Relaxed structures from a DFT study of an O vacancy near the interface of Al2O3 on cation-terminated In0.5Ga0.5As(001)

They can include metastable forms and reference structures, such as a clean host or a free molecule. Learned potentials proposed many of the starting structures, and made any amorphous part.

A periodic cell (Al58As48Ga28H2In28O97, charge +2), relaxed in r2SCAN:
261
Lattice="11.849 0 0 0 11.7451 0 0.4268 0.5867 31.418" pbc="T T T"
In 0.515 0.082 0.061
O 7.926 10.581 0.095
Ga 2.624 3.302 0.218
In 11.496 6.576 0.242
In 5.918 6.204 0.423
In 6.152 11.745 0.405
Ga 9.498 2.751 0.491
Ga 9.044 9.288 0.831
Ga 2.949 9.152 0.878
As 7.622 1.759 1.686
As 4.207 4.72 1.688
As 10.317 4.715 1.697
As 1.689 1.675 1.828
As 1.548 7.479 1.857
As 7.57 7.595 1.877
As 10.574 10.799 1.897
As 4.453 10.639 2.014
In 5.951 3.314 3.143
In 0.104 3.206 3.221
Ga 9.046 0.332 3.301
Ga 3.015 6.122 3.337
Ga 8.881 6.058 3.308
In 0.098 9.137 3.347
Ga 3.028 0.366 3.403
In 6.01 9.053 3.418
As 4.471 1.817 4.733
As 10.305 7.591 4.688
As 7.653 10.593 4.728
As 10.32 1.841 4.754
As 7.53 4.647 4.753
As 1.659 4.657 4.751
As 4.333 7.626 4.785
As 1.708 10.573 4.806
In 6.038 0.303 6.214
In 11.915 0.318 6.213
Ga 3.061 3.229 6.219
Ga 8.944 3.234 6.244
In 5.976 6.17 6.234
In 11.915 6.167 6.206
Ga 8.98 9.085 6.19
Ga 3.033 9.118 6.281
As 10.331 10.558 7.649
As 1.689 1.771 7.665
As 7.609 1.763 7.701
As 4.399 4.69 7.684
As 10.321 4.701 7.669
As 1.66 7.633 7.682
As 7.598 7.651 7.655
As 4.43 10.585 7.677
Ga 3.051 0.302 9.134
Ga 8.982 0.276 9.14
In 11.93 3.231 9.147
Ga 3.037 6.164 9.131
Ga 8.972 6.183 9.123
In 6.01 3.242 9.167
In 6.007 9.109 9.16
In 11.909 9.104 9.152
As 10.349 1.739 10.601
As 4.408 1.765 10.599
As 1.663 4.733 10.589
As 7.622 4.733 10.591
As 4.419 7.598 10.592
As 10.335 7.611 10.61
As 1.665 10.586 10.575
As 7.62 10.566 10.604
Ga 3.032 3.261 12.02
Ga 8.997 3.259 12.033
Ga 3.01 9.071 11.989
In 6.055 0.334 12.062
In 11.94 0.281 12.107
In 6.049 6.183 12.109
In 11.94 6.172 12.121
Ga 8.963 9.07 12.062
As 4.401 10.531 13.371
As 7.639 1.847 13.507
As 1.661 1.851 13.498
As 4.421 4.684 13.497
As 10.316 10.515 13.518
As 10.365 4.662 13.566
As 7.656 7.623 13.603
As 1.671 7.684 13.562
Ga 3.079 0.301 14.753
Ga 9.004 0.333 14.904
Ga 3.069 6.162 14.928
In 5.992 9.178 14.918
In 5.978 3.228 15.021
In 11.934 3.234 15.124
Ga 9.023 6.09 15.075
In 11.816 9.029 15.083
As 1.615 10.74 16.215
As 4.516 1.491 16.327
As 7.479 10.803 16.314
As 4.498 7.601 16.385
As 10.38 1.603 16.521
As 7.657 4.568 16.535
As 1.796 4.731 16.46
As 10.387 7.467 16.683
Ga 2.905 9.097 17.414
Ga 8.783 9.157 17.503
Ga 3.087 2.933 17.604
In 6.434 6.488 17.765
In 0.44 0.498 18.045
Ga 8.893 2.852 18.016
O 1.538 8.032 18.143
In 0.518 6.216 18.236
In 6.103 0.426 18.276
O 7.393 8.207 18.375
O 1.635 2.154 18.56
O 7.878 1.52 18.947
O 4.352 3.37 18.924
H 9.648 3.749 19.032
O 2.805 10.057 19.096
O 8.758 10.212 19.14
O 3.39 6.075 19.503
O 4.351 0.736 19.594
Al 1.351 8.99 19.592
O 0.772 4.682 19.717
Al 7.226 9.344 19.734
O 5.731 10.284 19.66
Al 4.598 4.886 19.753
O 6.083 5.886 19.761
O 11.498 9.392 19.798
Al 1.175 3.006 20.03
O 11.656 11.822 19.989
Al 10.205 10.704 20.13
Al 4.051 10.819 20.13
Al 4.397 2.29 20.544
O 11.872 7.048 20.471
Al 8.044 1.519 20.761
O 11.493 2.561 20.779
O 6.306 2.241 20.91
Al 3.145 6.87 20.986
O 2.3 8.371 20.961
O 2.617 2.959 21.063
O 9.608 0.552 21.196
Al 0.538 5.576 21.194
O 7.235 8.267 21.176
O 4.779 4.069 21.345
Al 6.23 6.771 21.316
Al 11.041 8.418 21.31
O 8.591 3.148 21.504
O 9.643 9.643 21.452
Al 11.428 0.933 21.656
O 3.236 10.657 21.81
Al 10.33 3.35 21.892
Al 6.73 3.731 21.895
O 7.363 11.971 21.942
O 2.182 5.701 21.985
O 4.596 6.981 21.985
O 4.333 1.272 22.155
O 11.04 4.956 22.167
O 6.956 5.483 22.3
O 1.262 0.923 22.386
Al 3.114 4.106 22.396
O 9.932 7.46 22.425
Al 8.524 8.623 22.47
O 0.355 9.171 22.487
Al 2.183 9.298 22.479
Al 6.011 1.157 22.602
Al 2.918 12.158 22.768
Al 8.953 11.557 22.86
O 11.036 2.329 23.183
O 10.82 11.567 23.25
O 6.528 2.761 23.379
Al 10.366 6.087 23.383
O 1.647 3.756 23.573
O 2.896 8.114 23.636
O 4.189 4.768 23.675
O 8.541 10.005 23.692
Al 1.105 2.073 23.776
Al 3.835 6.577 23.769
O 7.634 7.713 23.792
Al 11.82 10.264 23.842
O 8.748 1.26 24.04
Al 7.342 6.015 23.954
O 9.031 5.19 24.054
O 1.797 10.332 24.114
O 2.841 1.291 24.331
O 6.128 0.517 24.388
O 11.797 6.373 24.402
Al 7.231 1.867 24.712
Al 1.218 5.105 24.685
Al 10.379 1.54 24.771
O 5.294 6.781 24.753
O 6.89 4.797 25.15
Al 8.203 8.921 25.081
Al 2.417 8.976 25.108
O 12.148 1.439 25.205
Al 5.105 4.694 25.195
O 11.045 9.495 25.228
O 2.653 5.93 25.252
Al 8.699 4.155 25.45
O 6.377 9.502 25.394
O 9.481 7.521 25.527
O 10.267 3.251 25.683
Al 11.439 7.73 25.686
Al 3.755 1.427 25.837
Al 6.099 11.188 25.799
O 4.712 3 25.908
Al 5.406 8.127 25.912
O 7.777 2.665 26.217
O 1.269 8.278 26.227
O 3.745 8.738 26.23
O 9.812 12.149 26.217
O 1.039 4.272 26.256
O 4.617 11.763 26.536
O 8.622 9.646 26.701
Al 10.333 10.413 26.688
Al 0.792 0.972 26.793
O 4.558 5.317 26.897
Al 11.443 3.573 27.015
O 8.807 4.965 27.044
Al 2.624 5.075 26.975
O 11.163 6.526 27.028
Al 9.402 6.603 27.02
O 2.444 1.42 27.081
O 6.576 7.424 27.114
O 12.133 11.105 27.053
O 7.005 12.026 27.126
Al 8.581 1.078 27.353
Al 2.608 8.036 27.584
Al 4.827 3.606 27.668
O 11.599 1.989 27.843
Al 7.845 3.728 27.853
O 1.928 6.391 27.984
Al 7.656 8.769 28.018
O 3.095 3.746 28.15
Al 5.625 6.26 28.137
O 10.849 9.374 28.217
O 6.334 4.488 28.347
Al 5.447 12.038 28.31
O 4.943 2.04 28.423
Al 12.112 6.128 28.425
O 8.876 7.379 28.446
O 4.18 7.497 28.389
O 6.08 9.687 28.407
O 8.883 2.511 28.503
O 11.752 4.406 28.63
Al 0.399 10.334 28.608
Al 3.118 1.868 28.712
O 1.991 9.458 28.706
O 9.323 11.9 28.786
O 3.756 11.838 29.13
Al 10.636 1.292 29.201
Al 5.192 8.54 29.369
Al 10.001 8.386 29.457
O 8.435 9.405 29.529
O 11.421 7.084 29.676
O 11.819 11.694 29.716
O 6.148 7.069 29.807
Al 3.052 10.422 29.767
Al 8.112 11.074 29.767
O 6.579 11.986 29.772
O 1.796 2.08 29.902
Al 0.702 3.477 29.935
O 11.01 2.529 30.591
O 4.222 9.328 30.589
H 4.17 3.378 30.682
O 1.463 4.626 31.01
O 10.472 8.752 31.18
O 2.185 10.748 31.258

A periodic cell (Al58As48Ga28H2In28O97, charge +2), relaxed in r2SCAN:
261
Lattice="11.849 0 0 0 11.7451 0 0.4268 0.5867 31.418" pbc="T T T"
In 0.508 0.08 0.054
O 7.935 10.58 0.086
Ga 2.616 3.292 0.208
In 11.509 6.557 0.241
In 5.926 6.186 0.433
In 6.159 11.738 0.399
Ga 9.499 2.745 0.491
Ga 9.05 9.281 0.82
Ga 2.948 9.15 0.881
As 7.625 1.749 1.687
As 4.208 4.704 1.687
As 10.321 4.705 1.698
As 1.69 1.666 1.823
As 1.554 7.469 1.857
As 7.578 7.588 1.874
As 10.576 10.789 1.896
As 4.46 10.631 2.012
In 5.953 3.302 3.143
In 0.107 3.193 3.219
Ga 9.049 0.32 3.3
Ga 8.885 6.048 3.307
Ga 3.022 6.109 3.335
In 0.098 9.125 3.344
Ga 3.031 0.356 3.398
In 6.014 9.041 3.414
As 4.475 1.803 4.733
As 1.666 4.641 4.747
As 10.31 7.577 4.688
As 7.658 10.578 4.727
As 10.325 1.826 4.754
As 7.535 4.634 4.751
As 4.34 7.612 4.785
As 1.713 10.559 4.801
In 6.043 0.287 6.211
In 11.921 0.301 6.211
Ga 3.066 3.214 6.217
Ga 8.949 3.218 6.242
In 11.922 6.149 6.201
In 5.981 6.155 6.233
Ga 8.984 9.07 6.189
Ga 3.037 9.102 6.277
As 10.338 10.54 7.648
As 7.615 1.745 7.698
As 1.695 1.754 7.664
As 4.405 4.672 7.683
As 10.33 4.684 7.666
As 1.665 7.614 7.679
As 7.605 7.634 7.655
As 4.436 10.567 7.674
Ga 3.059 0.284 9.13
Ga 8.987 0.257 9.137
In 11.935 3.211 9.145
Ga 3.043 6.145 9.129
Ga 8.982 6.165 9.119
In 11.912 9.078 9.149
In 6.015 3.221 9.164
In 6.012 9.091 9.157
As 4.417 1.743 10.6
As 10.355 1.717 10.6
As 1.669 4.712 10.589
As 7.635 4.71 10.583
As 4.426 7.577 10.589
As 10.338 7.591 10.615
As 7.624 10.547 10.603
As 1.676 10.559 10.565
Ga 3.039 3.238 12.018
Ga 9.002 3.234 12.032
Ga 3.02 9.053 11.986
In 11.946 0.246 12.093
In 6.062 0.313 12.067
In 11.947 6.15 12.121
In 6.067 6.164 12.094
Ga 8.961 9.05 12.066
As 4.414 10.503 13.376
As 1.674 1.804 13.483
As 7.648 1.825 13.513
As 4.444 4.663 13.481
As 10.315 10.498 13.517
As 10.367 4.64 13.564
As 7.649 7.607 13.612
As 1.675 7.672 13.559
Ga 3.083 12.004 14.76
Ga 9.012 0.314 14.918
Ga 3.114 6.17 14.896
In 5.984 3.208 15.023
In 5.988 9.156 14.951
In 11.917 3.16 15.09
Ga 9.013 6.065 15.068
In 11.812 9.016 15.08
As 1.615 10.71 16.229
As 4.535 1.449 16.327
As 1.866 4.634 16.342
As 7.492 10.783 16.334
As 4.47 7.601 16.424
As 10.396 1.561 16.545
As 7.653 4.555 16.54
As 10.381 7.441 16.674
Ga 2.847 9.071 17.496
Ga 8.793 9.146 17.546
Ga 3.12 2.892 17.603
In 6.43 6.484 17.769
Ga 8.9 2.834 18.011
In 0.573 6.101 18.022
In 0.491 0.465 18.083
O 1.495 7.95 18.174
In 6.099 0.406 18.303
O 7.388 8.201 18.394
O 1.625 2.193 18.549
O 4.366 3.372 18.922
O 7.886 1.509 18.953
H 9.652 3.744 19.018
O 2.72 10.012 19.135
O 8.729 10.214 19.183
O 3.423 6.09 19.517
O 4.317 0.728 19.599
O 0.753 4.772 19.684
Al 1.209 8.762 19.697
Al 7.192 9.35 19.743
O 5.686 10.272 19.654
Al 4.617 4.888 19.756
O 6.105 5.885 19.772
O 11.408 9.418 19.813
Al 1.171 3.081 20.003
O 11.646 11.856 20.007
Al 3.987 10.8 20.121
Al 10.179 10.754 20.151
Al 4.393 2.294 20.541
O 11.999 7.226 20.576
Al 8.05 1.538 20.768
O 11.498 2.624 20.754
O 6.308 2.244 20.901
O 2.608 3.003 21.041
Al 3.192 6.882 21.008
O 2.374 8.389 21.006
O 9.622 0.599 21.219
Al 0.562 5.668 21.174
O 7.234 8.287 21.192
O 4.789 4.075 21.348
Al 6.249 6.774 21.328
Al 11.008 8.517 21.384
O 8.591 3.178 21.494
O 9.618 9.759 21.545
Al 11.435 1.005 21.644
O 3.239 10.69 21.832
Al 10.332 3.406 21.875
Al 6.729 3.74 21.89
O 7.364 11.97 21.928
O 2.2 5.717 21.98
O 4.628 6.987 22.017
O 11.041 5.029 22.116
O 4.329 1.312 22.155
O 6.976 5.486 22.303
O 1.258 0.95 22.39
Al 3.118 4.124 22.396
O 9.914 7.514 22.434
Al 8.489 8.664 22.505
O 0.366 9.27 22.497
Al 2.203 9.329 22.502
Al 6.012 1.162 22.592
Al 2.92 0.448 22.767
Al 8.954 11.542 22.859
O 11.04 2.363 23.154
O 6.526 2.766 23.37
Al 10.373 6.125 23.373
O 10.802 11.624 23.351
O 1.646 3.782 23.569
O 4.191 4.779 23.682
O 2.905 8.135 23.663
O 8.503 10.024 23.74
Al 1.111 2.102 23.781
Al 3.838 6.59 23.792
O 7.623 7.717 23.807
Al 11.841 10.321 23.889
O 8.732 1.27 24.026
O 9.057 5.197 24.045
Al 7.369 6.012 23.955
O 1.814 10.359 24.157
O 2.844 1.323 24.329
O 6.118 0.521 24.379
O 11.803 6.398 24.393
Al 10.386 1.488 24.722
Al 7.225 1.874 24.706
Al 1.218 5.124 24.688
O 5.288 6.777 24.785
O 6.908 4.796 25.143
Al 8.189 8.919 25.111
Al 2.425 8.992 25.136
O 12.154 1.448 25.199
Al 5.118 4.708 25.198
O 11.049 9.499 25.237
O 2.654 5.942 25.261
Al 8.723 4.145 25.438
O 6.368 9.499 25.416
O 9.479 7.523 25.531
O 10.276 3.237 25.665
Al 11.445 7.741 25.695
Al 3.759 1.437 25.836
Al 6.094 11.191 25.79
O 4.726 3.006 25.907
Al 5.403 8.124 25.941
O 7.782 2.662 26.215
O 1.273 8.283 26.243
O 9.811 12.136 26.202
O 1.04 4.278 26.252
O 3.748 8.744 26.26
O 4.615 11.769 26.532
O 8.621 9.637 26.725
Al 10.329 10.411 26.699
Al 0.792 0.974 26.787
O 4.565 5.315 26.906
Al 11.442 3.564 26.999
O 8.825 4.955 27.035
Al 2.628 5.075 26.977
O 11.169 6.528 27.024
Al 9.408 6.597 27.021
O 2.446 1.422 27.077
O 6.586 7.416 27.129
O 12.135 11.107 27.055
O 7.002 12.024 27.118
Al 8.583 1.07 27.334
Al 2.611 8.033 27.601
Al 4.835 3.605 27.667
O 11.6 1.987 27.838
Al 7.86 3.718 27.843
O 1.933 6.386 27.991
Al 7.663 8.753 28.038
O 3.1 3.742 28.146
Al 5.634 6.251 28.148
O 10.856 9.368 28.221
O 6.349 4.479 28.344
Al 5.449 12.042 28.307
O 4.944 2.04 28.424
Al 12.114 6.12 28.421
O 4.186 7.488 28.402
O 6.094 9.674 28.429
O 8.9 2.498 28.495
O 8.887 7.365 28.454
O 11.75 4.4 28.62
Al 0.401 10.338 28.611
Al 3.119 1.868 28.709
O 1.992 9.458 28.717
O 9.322 11.885 28.767
O 3.759 11.836 29.128
Al 10.619 1.298 29.188
Al 5.197 8.53 29.384
Al 10.014 8.375 29.461
O 8.448 9.391 29.545
O 11.428 7.073 29.677
O 11.809 11.699 29.715
O 6.153 7.058 29.819
Al 3.057 10.423 29.771
Al 8.113 11.063 29.757
O 6.585 11.985 29.766
O 1.798 2.08 29.901
Al 0.696 3.472 29.926
O 11.005 2.528 30.587
O 4.222 9.326 30.595
H 4.17 3.38 30.676
O 1.457 4.622 31.003
O 10.488 8.741 31.184
O 2.188 10.752 31.261

A periodic cell (Al58As48Ga28H2In28O97, charge +1, net moment 1 μB), relaxed in r2SCAN:
261
Lattice="11.849 0 0 0 11.7451 0 0.4268 0.5867 31.418" pbc="T T T"
Ga 9.185 2.993 0.013
In 0.49 0.084 0.072
O 7.937 10.578 0.107
Ga 2.62 3.283 0.212
In 11.432 6.531 0.285
In 6.181 0.039 0.428
In 5.967 6.144 0.418
Ga 9.042 9.277 0.846
Ga 2.94 9.144 0.89
As 7.664 1.786 1.669
As 4.218 4.694 1.685
As 10.247 4.668 1.681
As 1.685 1.667 1.833
As 1.544 7.455 1.841
As 7.57 7.581 1.887
As 10.576 10.782 1.908
As 4.457 10.632 1.996
In 5.967 3.25 3.11
In 0.059 3.22 3.155
Ga 9.02 0.35 3.257
Ga 8.916 6.035 3.286
Ga 3.012 6.104 3.32
In 0.101 9.108 3.338
Ga 3.032 0.348 3.392
In 6.001 9.047 3.406
As 4.468 1.801 4.733
As 10.321 1.829 4.731
As 1.655 4.62 4.723
As 7.528 4.628 4.727
As 10.305 7.579 4.697
As 7.664 10.572 4.714
As 4.335 7.605 4.779
As 1.709 10.553 4.799
In 6.042 0.277 6.187
In 11.907 0.305 6.183
Ga 3.054 3.211 6.201
Ga 8.94 3.217 6.212
In 5.982 6.141 6.208
In 11.925 6.135 6.176
Ga 8.977 9.068 6.181
Ga 3.032 9.094 6.267
As 7.599 7.622 7.648
As 10.332 10.543 7.641
As 1.686 1.746 7.654
As 7.611 1.739 7.684
As 4.4 4.668 7.672
As 10.324 4.678 7.653
As 1.66 7.603 7.672
As 4.434 10.563 7.666
Ga 3.051 0.277 9.115
Ga 8.981 0.255 9.124
In 6.01 3.214 9.143
In 11.926 3.205 9.126
Ga 3.039 6.138 9.116
Ga 8.977 6.155 9.104
In 6.007 9.082 9.14
In 11.906 9.073 9.129
As 4.411 1.738 10.589
As 10.349 1.713 10.595
As 1.663 4.702 10.58
As 7.629 4.699 10.575
As 4.42 7.571 10.584
As 10.334 7.585 10.605
As 1.67 10.55 10.558
As 7.619 10.539 10.594
Ga 3.034 3.23 12.006
Ga 8.995 3.227 12.023
Ga 3.014 9.044 11.976
In 11.94 0.239 12.079
In 6.056 0.305 12.051
In 11.941 6.142 12.106
In 6.061 6.154 12.081
Ga 8.956 9.042 12.052
As 4.407 10.497 13.369
As 1.668 1.796 13.477
As 7.642 1.814 13.506
As 4.438 4.655 13.476
As 10.311 10.489 13.51
As 10.363 4.633 13.559
As 7.646 7.595 13.602
As 1.67 7.66 13.553
Ga 3.076 11.996 14.752
Ga 9.007 0.304 14.91
Ga 3.104 6.155 14.892
In 5.984 9.146 14.933
In 5.979 3.197 15.013
In 11.914 3.153 15.083
Ga 9.01 6.057 15.061
In 11.807 9.004 15.07
As 1.608 10.702 16.224
As 4.527 1.442 16.322
As 7.485 10.771 16.325
As 1.855 4.627 16.35
As 4.47 7.591 16.413
As 10.391 1.552 16.54
As 7.647 4.545 16.534
As 10.378 7.432 16.671
Ga 2.849 9.063 17.48
Ga 8.787 9.135 17.533
Ga 3.111 2.882 17.604
In 6.424 6.473 17.762
Ga 8.893 2.825 18.004
In 0.563 6.094 18.04
In 0.48 0.454 18.081
O 1.5 7.94 18.161
In 6.093 0.396 18.292
O 7.386 8.188 18.388
O 1.623 2.173 18.554
O 7.876 1.501 18.945
O 4.363 3.356 18.921
H 9.646 3.73 19.016
O 2.722 10.001 19.126
O 8.727 10.204 19.168
O 3.416 6.071 19.512
O 4.317 0.715 19.597
O 5.686 10.258 19.649
O 0.747 4.743 19.687
Al 1.221 8.764 19.679
Al 7.193 9.337 19.737
Al 4.614 4.872 19.755
O 6.1 5.872 19.766
O 11.415 9.4 19.796
Al 1.167 3.054 20.012
O 11.647 11.834 20.009
Al 10.178 10.735 20.142
Al 3.988 10.788 20.117
Al 4.393 2.28 20.544
O 11.993 7.196 20.55
Al 8.043 1.525 20.761
O 11.495 2.596 20.764
O 6.305 2.236 20.899
O 2.609 2.987 21.043
Al 3.185 6.865 21.002
O 2.369 8.373 20.994
O 9.61 0.581 21.2
Al 0.555 5.645 21.172
O 7.231 8.272 21.184
O 4.785 4.062 21.347
Al 6.243 6.762 21.323
Al 11.009 8.489 21.364
O 8.589 3.163 21.491
O 9.617 9.72 21.515
Al 11.428 0.97 21.659
O 3.236 10.674 21.824
Al 10.331 3.385 21.879
Al 6.73 3.728 21.891
O 7.36 11.961 21.928
O 2.194 5.701 21.975
O 4.622 6.975 22.007
O 11.036 5.01 22.119
O 4.331 1.292 22.156
O 6.971 5.477 22.3
O 1.264 0.942 22.386
Al 3.115 4.112 22.397
O 9.917 7.492 22.424
Al 8.495 8.647 22.494
O 0.366 9.237 22.484
Al 2.2 9.312 22.492
Al 6.012 1.149 22.6
Al 2.919 0.429 22.771
Al 8.955 11.541 22.854
O 11.035 2.352 23.165
O 10.816 11.594 23.282
O 6.53 2.753 23.369
Al 10.366 6.108 23.377
O 1.644 3.769 23.567
O 4.189 4.771 23.679
O 2.9 8.123 23.653
O 8.516 10.013 23.723
Al 1.112 2.087 23.78
Al 3.832 6.58 23.795
O 7.63 7.71 23.799
Al 11.837 10.3 23.868
O 8.745 1.258 24.022
O 9.045 5.186 24.045
Al 7.354 6.009 23.955
O 1.81 10.346 24.138
O 2.846 1.308 24.33
O 6.131 0.51 24.381
O 11.797 6.383 24.395
Al 7.235 1.864 24.707
Al 1.213 5.111 24.69
Al 10.379 1.52 24.752
O 5.291 6.782 24.769
O 6.896 4.796 25.141
Al 8.193 8.914 25.103
Al 2.42 8.982 25.128
O 12.15 1.425 25.188
Al 5.112 4.694 25.199
O 11.044 9.493 25.223
O 2.647 5.936 25.251
Al 8.711 4.146 25.447
O 6.372 9.495 25.403
O 9.482 7.516 25.531
O 10.278 3.243 25.674
Al 11.44 7.732 25.7
Al 3.764 1.425 25.84
Al 6.106 11.185 25.801
O 4.723 2.997 25.901
Al 5.404 8.124 25.933
O 7.779 2.67 26.198
O 1.04 4.264 26.249
O 1.269 8.278 26.236
O 3.745 8.734 26.247
O 9.808 12.139 26.206
O 4.622 11.758 26.528
O 8.62 9.639 26.711
Al 10.329 10.409 26.691
Al 0.799 0.957 26.778
O 4.556 5.313 26.893
Al 11.447 3.558 27.018
O 8.809 4.964 27.035
Al 2.623 5.066 26.98
O 11.168 6.52 27.034
Al 9.407 6.599 27.03
O 12.14 11.088 27.036
O 2.448 1.41 27.073
O 6.584 7.416 27.118
O 7.013 12.022 27.123
Al 8.591 1.075 27.361
Al 2.613 8.025 27.599
Al 4.83 3.599 27.666
O 11.601 1.964 27.817
Al 7.845 3.736 27.859
O 1.927 6.381 27.984
Al 7.655 8.765 28.034
O 3.1 3.733 28.138
Al 5.628 6.255 28.144
O 10.855 9.357 28.204
O 6.328 4.488 28.341
Al 5.459 12.029 28.323
O 4.946 2.03 28.414
Al 12.111 6.114 28.442
O 4.186 7.483 28.394
O 6.073 9.674 28.41
O 8.86 2.504 28.486
O 8.878 7.377 28.452
O 11.758 4.389 28.626
Al 0.415 10.306 28.589
Al 3.121 1.855 28.712
O 2.006 9.446 28.706
O 9.345 11.896 28.787
O 3.764 11.826 29.123
Al 10.694 1.249 29.206
Al 5.191 8.53 29.385
Al 10.008 8.382 29.463
O 8.443 9.412 29.527
O 11.426 7.082 29.685
O 11.858 11.653 29.7
O 6.154 7.062 29.808
Al 3.051 10.423 29.781
Al 8.129 11.082 29.783
O 6.592 11.984 29.781
O 1.804 2.064 29.895
Al 0.681 3.443 29.953
O 11.034 2.473 30.552
O 4.214 9.32 30.594
H 4.171 3.361 30.678
O 1.464 4.605 31.001
O 10.463 8.747 31.183
O 2.189 10.757 31.269
